Relaxed structures from a DFT study of interstitial H in amorphous In-Ga-Zn oxide (In:Ga:Zn = 2:1:1)

They can include metastable forms and reference structures, such as a clean host or a free molecule. Learned potentials proposed many of the starting structures, and made any amorphous part.

A periodic cell (Ga18HIn36O99Zn18, charge +1), relaxed in r2SCAN:
172
Lattice="12.999 0 0 0 12.999 0 0 0 12.999" pbc="T T T"
O 1.394 2.918 -0.001
Zn 0.845 1.071 0.088
O 7.513 7.301 0.057
In 7.467 9.356 0.077
In 6.559 0.405 0.242
O 5.445 10.047 0.168
In 10.288 4.621 0.297
O 9.559 9.455 0.348
O 7.845 11.7 0.422
O 0.651 10.238 0.49
In 3.455 2.502 0.647
O 8.317 4.897 0.721
In 0.539 4.675 0.782
O 10.781 12.227 0.821
In 10.559 1.273 0.926
In 6.494 3.655 0.901
In 2.332 11.656 0.925
O 4.517 4.324 1.111
In 0.008 8.141 1.1
O 5.328 1.627 1.354
O 11.745 3.307 1.408
O 12.213 6.177 1.498
Ga 7.979 6.496 1.638
O 8.469 0.973 1.689
O 0.659 12.828 1.659
Zn 3.724 8.03 1.758
In 12.236 11.181 1.871
O 1.862 7.709 1.969
Zn 5.509 10.654 2.112
Ga 8.336 12.126 2.192
O 3.842 11.821 2.27
O 9.609 6.904 2.357
O 7.472 9.057 2.371
In 9.648 9.059 2.412
O 11.763 9.172 2.378
O 2.893 1.947 2.738
O 1.612 4.792 2.706
O 6.595 12.065 2.831
O 7.304 3.763 2.864
O 6.628 6.463 2.912
O 10.959 1.287 3.024
O 4.749 9.065 2.985
Zn 4.694 0.75 3.058
O 9.585 11.184 3.129
Zn 1.331 0.72 3.216
Ga 11.819 2.906 3.226
In 11.291 6.263 3.397
Ga 1.726 6.549 3.394
In 8.102 1.983 3.514
Ga 6.295 8.216 3.58
Ga 2.11 3.344 3.711
O 0.446 2.399 4.026
Zn 3.509 11.016 3.99
O 12.425 11.302 4.024
O 11.126 4.329 4.07
Ga 6.995 5.062 4.116
O 0.121 6.86 4.217
O 6.169 1.481 4.291
O 3.206 6.83 4.413
In 10.773 12.725 4.418
O 8.629 0.185 4.645
O 9.816 8.804 4.565
O 1.953 12.676 4.64
O 2.514 9.733 4.91
Zn 11.483 9.743 4.948
O 4.494 12.455 4.859
Zn 8.891 10.511 4.986
In 6.548 12.425 5.016
O 9.11 2.835 5.149
O 2.857 3.682 5.317
O 5.643 4.609 5.279
O 8.257 5.77 5.3
O 7.064 10.396 5.328
Zn 3.843 5.338 5.422
O 5.948 7.869 5.376
In 1.017 11.04 5.523
Zn 5.521 2.698 5.635
O 10.934 6.454 5.779
Zn 9.232 7.46 5.818
In 3.71 8.299 5.912
O 10.404 11.232 5.949
Ga 3.171 0.192 6.018
Zn 0.007 2.003 5.974
In 10.138 4.448 5.98
Ga 12.689 7.08 5.998
O 11.714 0.592 6.074
O 12.719 8.912 6.171
In 8.561 1.37 6.456
Zn 6.754 6.432 6.522
O 4.283 1.545 6.768
Ga 6.675 9.402 6.818
O 1.571 1.305 6.88
O 11.945 3.369 7.045
O 6.916 2.475 7.125
Zn 2.728 2.824 7.084
O 0.726 6.152 7.146
O 3.8 6.397 7.147
O 7.102 12.832 7.056
O 2.681 11.808 7.154
O 7.99 8.079 7.269
O 4.915 9.393 7.294
O 0.029 11.393 7.347
Ga 11.299 12.195 7.359
O 9.081 4.35 7.785
O 2.336 8.841 7.792
O 9.82 0.581 7.875
Zn 0.496 9.506 7.864
O 6.388 5.432 8.082
Zn 11.278 1.953 8.24
Ga 7.308 3.86 8.243
In 5.703 0.983 8.333
In 12.987 4.692 8.446
O 2.554 4.07 8.529
In 2.249 6.897 8.516
O 7.301 10.347 8.501
In 3.587 10.452 8.528
In 1.296 12.885 8.486
In 4.492 4.871 8.599
In 8.518 12.096 8.576
O 10.359 11.035 8.66
O 12.229 0.314 9.031
O 5.357 2.978 9.161
O 11.193 5.492 9.191
O 4.737 12.188 9.225
In 8.315 8.691 9.39
Ga 9.666 4.48 9.567
O 12.879 9.162 9.602
O 7.29 0.334 9.803
O 2.503 1.034 9.825
O 10.427 2.731 9.831
O 0.326 3.152 9.83
Ga 11.24 9.893 9.776
O 0.838 6.198 9.866
O 1.961 11.314 9.851
O 7.927 3.622 9.995
Zn 5.31 7.598 9.987
O 3.94 6.284 10.083
O 10.225 8.406 10.107
O 7.133 7.273 10.282
O 4.849 9.479 10.324
In 6.283 11.236 10.336
In 2.296 2.99 10.401
Ga 11.579 12.857 10.693
In 11.384 6.733 10.814
In 8.657 1.799 10.864
Zn 5.877 3.257 10.98
In 3.428 12.581 11.01
O 9.748 12.944 11.009
O 2.318 8.435 11.099
O 7.979 10.194 11.1
O 9.438 5.615 11.225
O 11.742 11.052 11.205
In 11.922 2.948 11.306
In 0.929 10.039 11.277
Ga 1.368 6.915 11.456
O 3.891 3.38 11.628
Ga 7.655 6.085 11.644
O 6.182 4.99 11.932
Ga 3.903 9.115 11.942
O 5.37 12.285 11.943
O 12.27 0.995 11.997
O 12.771 7.777 12.033
O 11.988 4.89 12.093
O 2.986 10.727 12.205
O 7.014 2.2 12.251
In 9.675 11.231 12.295
In 4.12 5.529 12.397
O 9.982 2.632 12.465
O 2.004 5.696 12.615
H 5.379 10.97 12.734
O 2.718 0.492 12.822
O 4.297 7.607 12.966

A periodic cell (Ga18HIn36O99Zn18, charge +1), relaxed in HSE06:
172
Lattice="12.999 0 0 0 12.999 0 0 0 12.999" pbc="T T T"
Zn 0.837 1.064 0.105
O 7.548 7.307 0.052
In 7.473 9.358 0.084
In 6.531 0.414 0.216
O 1.371 2.901 0.224
O 5.467 10.048 0.171
In 10.218 4.512 0.257
O 9.539 9.502 0.357
O 0.658 10.248 0.45
O 7.843 11.758 0.426
In 3.437 2.505 0.657
O 8.299 4.888 0.748
In 0.533 4.698 0.797
O 10.819 12.256 0.803
In 6.48 3.656 0.912
In 2.338 11.66 0.894
In 10.527 1.275 0.981
O 4.516 4.318 1.082
In 0.036 8.159 1.075
O 5.32 1.626 1.341
O 11.644 3.307 1.437
O 12.294 6.213 1.526
Ga 8.012 6.511 1.638
O 8.478 0.99 1.741
Zn 3.733 8.015 1.729
O 0.686 12.801 1.672
In 12.249 11.193 1.86
O 1.87 7.738 1.976
Zn 5.479 10.658 2.115
Ga 8.307 12.144 2.209
O 11.768 9.201 2.302
O 3.816 11.8 2.26
O 9.641 6.914 2.358
O 7.504 9.029 2.368
In 9.671 9.069 2.408
O 1.616 4.821 2.724
O 2.917 1.949 2.764
O 7.286 3.748 2.871
O 6.657 6.456 2.903
O 6.581 12.053 2.853
O 4.769 9.036 2.954
Zn 4.699 0.778 3.069
O 10.995 1.262 3.053
O 9.575 11.2 3.116
Zn 1.352 0.727 3.219
Ga 11.814 2.898 3.24
In 11.314 6.235 3.368
Ga 1.708 6.579 3.397
In 8.093 1.99 3.543
Ga 6.304 8.204 3.56
Ga 2.111 3.358 3.694
O 0.452 2.409 4.021
Zn 3.467 11.065 3.998
O 12.408 11.286 4.03
O 11.144 4.328 4.089
Ga 6.999 5.06 4.11
O 0.1 6.879 4.22
O 6.178 1.483 4.308
O 3.175 6.854 4.438
In 10.771 12.717 4.436
O 9.817 8.817 4.56
O 1.952 12.664 4.648
O 8.625 0.186 4.661
O 2.516 9.755 4.93
O 4.49 12.483 4.853
Zn 11.464 9.754 5.011
Zn 8.885 10.524 4.954
In 6.535 12.431 5.028
O 9.11 2.832 5.168
O 2.88 3.691 5.287
O 5.65 4.615 5.271
O 8.255 5.765 5.298
Zn 3.849 5.354 5.405
O 5.955 7.883 5.359
O 7.071 10.426 5.357
In 1 11.039 5.51
Zn 5.528 2.705 5.648
O 10.925 6.443 5.797
Zn 9.234 7.46 5.806
In 3.717 8.317 5.903
Ga 3.171 0.188 6.03
Zn 0.006 2.001 5.977
In 10.144 4.448 5.977
Ga 12.671 7.069 6
O 10.391 11.242 5.961
O 11.709 0.59 6.086
O 12.706 8.894 6.199
In 8.548 1.361 6.458
Zn 6.756 6.444 6.513
O 4.295 1.535 6.771
Ga 6.676 9.408 6.818
O 1.577 1.299 6.876
Zn 2.739 2.821 7.026
O 6.922 2.479 7.146
O 11.951 3.372 7.065
O 0.712 6.128 7.132
O 3.837 6.403 7.14
O 7.091 12.844 7.062
O 2.688 11.809 7.164
O 7.984 8.089 7.27
O 4.915 9.404 7.278
O 0.035 11.385 7.331
Ga 11.303 12.194 7.369
O 9.119 4.362 7.792
O 2.35 8.827 7.804
O 9.802 0.584 7.873
Zn 0.511 9.496 7.875
O 6.413 5.414 8.069
Zn 11.266 1.941 8.231
Ga 7.359 3.869 8.224
In 5.704 0.985 8.343
O 2.613 4.071 8.467
In 12.961 4.713 8.464
In 2.265 6.864 8.457
O 7.304 10.35 8.511
In 3.593 10.453 8.517
In 1.295 12.869 8.473
In 4.531 4.873 8.593
In 8.511 12.095 8.566
O 10.351 11.04 8.663
O 12.228 0.296 9.015
O 5.307 2.949 9.19
O 4.745 12.179 9.226
O 11.198 5.498 9.259
In 8.303 8.701 9.392
Ga 9.68 4.461 9.579
O 12.869 9.199 9.613
O 7.295 0.322 9.799
O 2.505 1.004 9.799
O 10.454 2.73 9.843
O 0.898 6.186 9.82
Ga 11.224 9.9 9.789
O 1.968 11.31 9.845
O 0.384 3.206 9.855
O 7.942 3.585 9.973
Zn 5.303 7.601 9.989
O 3.961 6.263 10.074
O 10.204 8.413 10.107
In 2.38 2.973 10.271
O 7.132 7.28 10.273
O 4.834 9.474 10.317
In 6.278 11.231 10.337
Ga 11.579 12.856 10.686
In 8.658 1.777 10.857
In 11.293 6.732 10.882
Zn 5.871 3.252 10.988
In 3.428 12.573 10.999
O 9.751 12.943 11.001
O 2.281 8.438 11.139
O 7.957 10.2 11.114
O 9.402 5.592 11.235
O 11.718 11.058 11.208
In 11.959 2.938 11.292
In 0.934 10.056 11.26
Ga 1.34 6.9 11.423
O 3.841 3.373 11.633
Ga 7.624 6.098 11.639
O 12.328 1.001 11.935
O 6.17 4.99 11.922
Ga 3.883 9.106 11.923
O 5.367 12.286 11.928
O 12.735 7.72 12.027
O 11.941 4.848 12.132
O 3.006 10.731 12.194
O 7.018 2.203 12.256
In 9.665 11.267 12.312
In 4.094 5.514 12.375
O 9.977 2.557 12.451
O 1.984 5.695 12.597
H 5.395 10.955 12.733
O 2.71 0.492 12.798
O 4.298 7.597 12.931

A periodic cell (Ga18HIn36O99Zn18, net moment 1 μB), relaxed in r2SCAN:
172
Lattice="12.999 0 0 0 12.999 0 0 0 12.999" pbc="T T T"
O 1.358 2.888 0.032
O 5.515 9.966 0.089
In 6.591 0.428 0.21
O 9.562 9.441 0.299
In 10.184 4.727 0.436
O 7.866 11.699 0.375
O 0.731 10.273 0.513
In 3.448 2.579 0.645
In 0.54 4.687 0.814
O 8.194 4.958 0.773
In 10.559 1.302 0.9
In 6.482 3.696 0.876
O 10.769 12.232 0.856
In 2.399 11.719 0.961
O 4.51 4.369 1.09
In 0.147 8.195 1.114
O 5.349 1.666 1.308
O 11.719 3.419 1.446
O 12.447 6.276 1.639
O 8.47 0.947 1.68
Ga 7.917 6.65 1.652
O 0.728 12.876 1.661
Zn 3.847 8.008 1.773
Zn 5.49 10.766 1.813
In 12.309 11.242 1.839
O 1.976 7.783 2.039
O 9.746 6.737 2.111
Ga 8.397 12.084 2.139
In 9.774 8.974 2.315
O 7.64 8.725 2.354
O 11.856 9.231 2.37
O 3.878 11.889 2.374
O 2.923 1.986 2.73
O 1.669 4.799 2.732
O 6.664 11.939 2.786
Zn 4.647 0.783 2.93
O 7.206 3.685 2.883
O 6.56 6.435 2.928
O 11.02 1.27 2.976
O 4.855 9.16 2.968
O 9.609 11.103 3.097
Zn 1.375 0.747 3.232
Ga 11.827 2.909 3.23
In 11.334 6.268 3.429
Ga 1.739 6.568 3.406
In 7.996 1.919 3.501
Ga 6.345 8.227 3.633
Ga 2.13 3.35 3.746
Zn 3.783 10.668 3.949
O 0.455 2.419 4.045
O 12.543 11.346 4.002
O 11.128 4.323 4.09
Ga 6.977 5.033 4.096
O 6.024 1.309 4.269
O 0.155 6.873 4.285
In 10.777 12.68 4.342
O 3.235 6.827 4.429
O 10 8.648 4.456
O 8.633 0.159 4.579
O 2.099 12.874 4.733
Zn 11.656 9.7 4.828
O 2.476 9.707 4.926
Zn 9.008 10.324 4.93
In 6.641 12.272 4.948
O 9.057 2.803 5.107
O 8.266 5.763 5.245
O 4.662 11.872 5.172
O 2.922 3.637 5.341
O 5.652 4.542 5.277
O 7.182 10.224 5.259
Zn 3.873 5.321 5.422
O 5.934 7.831 5.4
In 1.135 11.193 5.511
Zn 5.498 2.635 5.6
O 10.945 6.388 5.826
Zn 9.294 7.436 5.821
O 10.46 11.159 5.856
O 11.661 0.57 6
Zn 12.929 2.01 5.984
In 10.106 4.402 5.975
In 3.67 8.265 5.976
Ga 3.459 12.972 6
Ga 12.678 7.051 6.058
O 12.645 8.863 6.254
In 8.607 1.315 6.429
Zn 6.807 6.408 6.518
O 4.287 1.449 6.755
Ga 6.69 9.354 6.809
O 7.17 12.771 6.993
O 1.328 1.468 7.132
O 6.926 2.415 7.076
Zn 2.704 2.74 7.074
O 11.848 3.363 7.08
O 3.77 6.367 7.147
O 0.728 6.093 7.17
O 8.044 8.039 7.239
O 2.655 11.816 7.191
O 4.939 9.304 7.348
O 0.037 11.436 7.308
Ga 11.281 12.153 7.281
O 9.034 4.366 7.771
O 2.341 8.825 7.812
Zn 0.512 9.549 7.839
O 9.856 0.531 7.862
O 6.371 5.399 8.048
Ga 7.269 3.811 8.214
In 5.767 0.933 8.312
Zn 11.294 1.923 8.308
O 2.555 4.047 8.526
In 12.94 4.674 8.464
In 2.229 6.87 8.529
O 7.305 10.306 8.464
In 3.623 10.443 8.54
In 1.286 12.916 8.52
In 4.48 4.861 8.594
O 10.375 11.006 8.615
In 8.518 12.046 8.562
O 12.241 0.337 9.123
O 5.374 2.955 9.113
O 11.175 5.495 9.234
O 4.788 12.173 9.171
In 8.355 8.691 9.362
Ga 9.616 4.51 9.554
O 12.953 9.291 9.625
O 7.355 0.355 9.746
Ga 11.279 9.931 9.787
O 2.042 11.335 9.839
O 2.462 1.052 9.909
O 10.401 2.76 9.853
O 0.276 3.236 9.944
O 0.801 6.255 9.896
Zn 5.273 7.653 9.926
O 7.895 3.621 9.967
O 3.917 6.314 10.045
O 10.272 8.424 10.087
O 7.102 7.312 10.22
O 4.845 9.516 10.321
In 2.266 3.027 10.394
In 6.27 11.234 10.427
Ga 11.574 12.92 10.765
In 8.644 1.833 10.865
In 11.368 6.747 10.865
Zn 5.858 3.248 10.953
O 8.045 10.236 11.033
In 3.481 12.624 11.006
O 9.751 0.02 11.091
O 9.377 5.638 11.191
O 2.376 8.492 11.231
O 11.691 11.096 11.235
In 1.024 10.116 11.301
In 11.823 3.086 11.379
Ga 1.375 6.982 11.475
O 3.872 3.417 11.604
Ga 7.603 6.106 11.586
O 5.415 12.55 11.794
O 6.14 5.008 11.851
H 0.911 12.548 11.931
Ga 4.043 9.203 12.043
O 12.157 1.12 12.112
O 12.774 7.828 12.058
O 7.023 2.246 12.24
O 11.886 5.009 12.212
O 3.056 10.815 12.24
In 9.694 11.24 12.282
In 4.103 5.557 12.36
O 9.928 2.735 12.523
O 1.976 5.691 12.594
O 2.829 0.575 12.883
Zn 0.919 1.005 12.872
O 7.514 7.313 12.982
O 4.317 7.574 12.978
In 7.47 9.357 12.994

A periodic cell (Ga18HIn36O99Zn18, net moment 1 μB), relaxed in HSE06:
172
Lattice="12.999 0 0 0 12.999 0 0 0 12.999" pbc="T T T"
O 7.582 7.292 0.008
In 7.472 9.334 0.02
Zn 0.865 1.072 0.062
O 5.534 9.957 0.081
In 6.575 0.443 0.176
O 1.366 2.927 0.161
In 10.162 4.577 0.319
O 9.525 9.495 0.348
O 7.866 11.774 0.383
O 0.728 10.284 0.478
In 3.445 2.56 0.624
In 0.543 4.717 0.805
O 10.809 12.247 0.835
In 10.548 1.285 0.942
In 6.487 3.702 0.889
O 8.26 4.921 0.861
In 2.397 11.719 0.926
O 4.515 4.346 1.058
In 0.121 8.193 1.083
O 5.34 1.655 1.281
O 11.666 3.365 1.436
O 12.418 6.267 1.6
O 8.493 0.981 1.732
Ga 7.976 6.632 1.677
Zn 3.807 8.001 1.745
O 0.735 12.842 1.693
Zn 5.489 10.754 1.816
In 12.304 11.23 1.848
O 1.937 7.786 2.029
Ga 8.364 12.121 2.159
O 9.72 6.854 2.263
O 11.831 9.242 2.286
O 3.856 11.872 2.345
O 7.608 8.788 2.364
In 9.752 9.026 2.371
O 2.93 1.984 2.721
O 1.653 4.827 2.738
O 6.639 11.959 2.798
Zn 4.665 0.768 2.913
O 7.159 3.68 2.901
O 6.585 6.441 2.914
O 4.822 9.146 2.945
O 11.061 1.239 3
O 9.599 11.158 3.104
Zn 1.397 0.753 3.246
Ga 11.828 2.895 3.224
In 11.341 6.225 3.391
Ga 1.717 6.59 3.412
In 7.986 1.938 3.527
Ga 6.32 8.222 3.601
Ga 2.132 3.361 3.711
Zn 3.774 10.671 3.932
O 0.464 2.432 4.032
O 12.512 11.319 4.027
O 11.134 4.307 4.086
Ga 6.962 5.046 4.099
O 6.027 1.323 4.269
O 0.12 6.874 4.268
O 3.197 6.847 4.449
In 10.781 12.695 4.381
O 9.964 8.741 4.517
O 8.622 0.174 4.604
O 2.078 12.874 4.758
O 2.485 9.722 4.948
Zn 8.979 10.403 4.94
Zn 11.6 9.748 4.983
In 6.621 12.303 4.964
O 9.057 2.803 5.119
O 4.644 11.913 5.125
O 2.93 3.638 5.301
O 5.641 4.558 5.278
O 8.249 5.764 5.252
O 7.167 10.287 5.309
Zn 3.859 5.332 5.41
O 5.927 7.853 5.374
In 1.131 11.19 5.498
Zn 5.497 2.645 5.6
O 10.923 6.38 5.813
Zn 9.277 7.443 5.795
O 10.438 11.213 5.906
O 11.666 0.59 6.035
Zn 12.943 2.025 5.98
In 10.103 4.406 5.964
Ga 12.654 7.029 6.045
In 3.684 8.28 5.975
Ga 3.453 12.969 6.007
O 12.635 8.827 6.302
In 8.589 1.32 6.436
Zn 6.801 6.435 6.517
O 4.297 1.437 6.755
Ga 6.694 9.382 6.826
Zn 2.716 2.735 7.025
O 7.155 12.787 7.008
O 1.334 1.474 7.137
O 6.923 2.424 7.079
O 11.854 3.383 7.079
O 0.715 6.069 7.147
O 3.802 6.378 7.142
O 8.024 8.056 7.247
O 2.667 11.812 7.2
O 4.941 9.324 7.337
O 0.049 11.416 7.289
Ga 11.303 12.179 7.329
O 9.062 4.34 7.77
O 2.36 8.812 7.829
O 9.83 0.549 7.865
Zn 0.53 9.535 7.859
O 6.403 5.395 8.046
Ga 7.295 3.808 8.212
In 5.769 0.934 8.321
Zn 11.283 1.92 8.27
O 2.634 4.043 8.473
In 12.914 4.694 8.469
In 2.244 6.837 8.475
O 7.317 10.318 8.488
In 3.632 10.446 8.537
In 1.293 12.908 8.498
In 4.525 4.869 8.589
O 10.372 11.017 8.638
In 8.517 12.058 8.565
O 12.227 0.295 9.076
O 5.396 2.955 9.129
O 4.801 12.16 9.175
O 11.17 5.509 9.261
In 8.347 8.704 9.372
Ga 9.642 4.476 9.551
O 12.945 9.311 9.644
O 7.356 0.359 9.745
Ga 11.264 9.921 9.805
O 2.04 11.338 9.838
O 2.496 1.031 9.858
O 10.444 2.752 9.85
O 0.341 3.262 9.921
O 0.855 6.239 9.851
Zn 5.277 7.648 9.939
O 7.932 3.596 9.958
O 3.949 6.289 10.045
O 10.255 8.413 10.092
O 7.115 7.317 10.235
In 2.336 3.002 10.288
O 4.844 9.507 10.317
In 6.264 11.222 10.44
Ga 11.565 12.887 10.735
In 8.658 1.806 10.847
In 11.315 6.728 10.904
Zn 5.873 3.249 10.967
In 3.479 12.623 11
O 8.021 10.227 11.062
O 9.747 12.996 11.058
O 9.376 5.599 11.223
O 11.656 11.083 11.243
In 11.898 3.012 11.342
O 2.366 8.485 11.256
In 1.046 10.107 11.289
Ga 1.373 6.966 11.439
O 3.856 3.407 11.589
Ga 7.606 6.119 11.588
H 0.948 12.494 11.758
O 5.407 12.553 11.777
O 6.167 5.003 11.884
O 12.235 1.067 12.035
O 12.755 7.758 12.044
Ga 4.05 9.198 12.038
O 7.049 2.256 12.249
O 11.886 4.926 12.184
O 3.072 10.806 12.227
In 9.677 11.261 12.303
In 4.097 5.542 12.351
O 9.955 2.628 12.479
O 1.982 5.707 12.584
O 2.763 0.554 12.84
O 4.326 7.563 12.962

A periodic cell (Ga18HIn36O99Zn18, charge -1), relaxed in r2SCAN:
172
Lattice="12.999 0 0 0 12.999 0 0 0 12.999" pbc="T T T"
O 1.414 3.017 0.005
Zn 0.891 1.143 0.08
O 5.486 9.984 0.097
In 6.582 0.434 0.208
O 9.5 9.431 0.297
O 7.827 11.689 0.366
In 10.187 4.761 0.536
In 3.466 2.585 0.629
O 0.775 10.287 0.573
O 8.157 4.987 0.709
In 0.552 4.761 0.818
In 10.537 1.265 0.854
In 6.485 3.699 0.862
O 10.735 12.188 0.907
In 2.408 11.783 0.952
O 4.519 4.384 1.076
In 0.178 8.228 1.102
O 5.356 1.678 1.315
O 11.764 3.497 1.476
Ga 7.886 6.658 1.64
O 8.454 0.919 1.668
O 12.478 6.331 1.684
Zn 3.847 8.029 1.734
O 0.722 12.903 1.69
Zn 5.485 10.774 1.821
In 12.324 11.234 1.829
O 9.748 6.657 2.064
O 1.992 7.802 2.063
Ga 8.406 12.056 2.119
In 9.776 8.948 2.283
O 7.65 8.656 2.373
O 11.849 9.224 2.369
O 3.889 11.912 2.378
O 2.918 2.011 2.728
O 1.672 4.823 2.755
O 6.684 11.909 2.794
Zn 4.641 0.801 2.936
O 10.997 1.294 2.945
O 7.262 3.681 2.859
O 6.531 6.402 2.918
O 4.858 9.153 2.962
O 9.589 11.059 3.099
Ga 11.821 2.924 3.23
Zn 1.371 0.773 3.26
Ga 1.732 6.59 3.424
In 8.019 1.905 3.493
In 11.334 6.294 3.453
Ga 6.328 8.192 3.633
Ga 2.122 3.367 3.76
Zn 3.788 10.676 3.946
O 12.57 11.335 3.985
O 0.445 2.428 4.059
O 11.14 4.34 4.115
Ga 6.985 5.012 4.084
O 6.041 1.299 4.26
O 0.152 6.897 4.317
In 10.784 12.658 4.289
O 10.039 8.572 4.419
O 3.224 6.815 4.458
O 8.656 0.155 4.569
O 2.146 12.877 4.71
Zn 11.697 9.665 4.785
O 2.476 9.714 4.913
Zn 9.031 10.259 4.91
In 6.675 12.254 4.939
O 9.076 2.798 5.104
O 8.263 5.75 5.235
O 7.205 10.198 5.25
O 4.696 11.856 5.18
O 5.652 4.516 5.254
O 2.903 3.631 5.365
Zn 3.874 5.303 5.439
O 5.929 7.808 5.4
In 1.154 11.219 5.506
Zn 5.524 2.617 5.605
Zn 9.297 7.411 5.824
O 10.48 11.123 5.8
O 11.665 0.535 5.948
O 10.944 6.37 5.874
Zn 12.898 2.002 6.005
In 10.121 4.383 6.003
In 3.654 8.259 5.976
Ga 3.494 12.973 5.991
Ga 12.671 7.043 6.094
O 12.621 8.855 6.28
In 8.664 1.303 6.427
Zn 6.804 6.379 6.516
O 4.304 1.453 6.75
Ga 6.693 9.329 6.791
O 7.213 12.761 6.976
O 1.314 1.457 7.131
O 6.964 2.392 7.069
Zn 2.699 2.724 7.107
O 11.832 3.319 7.132
O 0.729 6.055 7.171
O 3.778 6.346 7.157
O 8.037 8.007 7.222
O 2.661 11.82 7.152
Ga 11.278 12.114 7.233
O 4.941 9.297 7.325
O 0.044 11.449 7.294
O 9.018 4.379 7.777
O 2.342 8.81 7.784
Zn 0.524 9.56 7.84
O 9.907 0.5 7.856
O 6.356 5.372 8.042
Ga 7.261 3.788 8.227
In 5.807 0.925 8.304
Zn 11.35 1.865 8.425
O 7.308 10.28 8.435
In 12.936 4.66 8.493
In 2.226 6.858 8.517
In 3.653 10.457 8.502
O 10.368 10.948 8.541
In 8.543 12.009 8.528
In 1.294 12.911 8.533
O 2.545 4.034 8.563
In 4.47 4.851 8.626
O 5.405 2.946 9.094
O 4.84 12.191 9.125
O 12.283 0.307 9.234
O 11.178 5.487 9.241
In 8.341 8.664 9.342
Ga 9.61 4.51 9.557
O 12.97 9.4 9.633
O 7.425 0.315 9.75
O 2.521 1.089 9.847
Ga 11.246 9.904 9.77
O 2.171 11.337 9.762
O 10.405 2.779 9.884
O 0.796 6.29 9.893
O 0.247 3.237 9.991
O 7.9 3.584 9.971
O 3.898 6.335 10.047
Zn 5.259 7.668 9.952
O 10.267 8.373 10.008
O 7.084 7.308 10.218
O 4.847 9.534 10.318
In 6.274 11.256 10.405
In 2.229 3.019 10.453
In 8.692 1.813 10.891
Zn 5.877 3.24 10.943
In 11.33 6.733 10.887
O 8.023 10.23 11.012
In 3.477 12.67 10.998
Ga 11.812 12.826 10.961
O 9.35 5.66 11.149
O 9.897 0.105 11.238
O 2.316 8.598 11.259
In 1.021 10.305 11.288
O 11.487 10.963 11.276
In 11.79 3.1 11.442
Ga 1.341 7.069 11.459
H 0.532 12.244 11.506
O 3.888 3.433 11.584
Ga 7.591 6.097 11.591
O 6.115 5.014 11.811
O 5.419 12.585 11.763
Ga 4.005 9.249 12.025
O 12.719 7.829 12.069
O 7.029 2.242 12.237
O 11.851 5.041 12.245
O 3.07 10.885 12.237
O 12.168 1.194 12.265
In 4.084 5.572 12.343
In 9.64 11.248 12.268
O 9.901 2.796 12.588
O 1.969 5.795 12.595
O 2.776 0.617 12.858
O 4.308 7.603 12.937
O 7.457 7.319 12.973
In 7.428 9.354 12.963
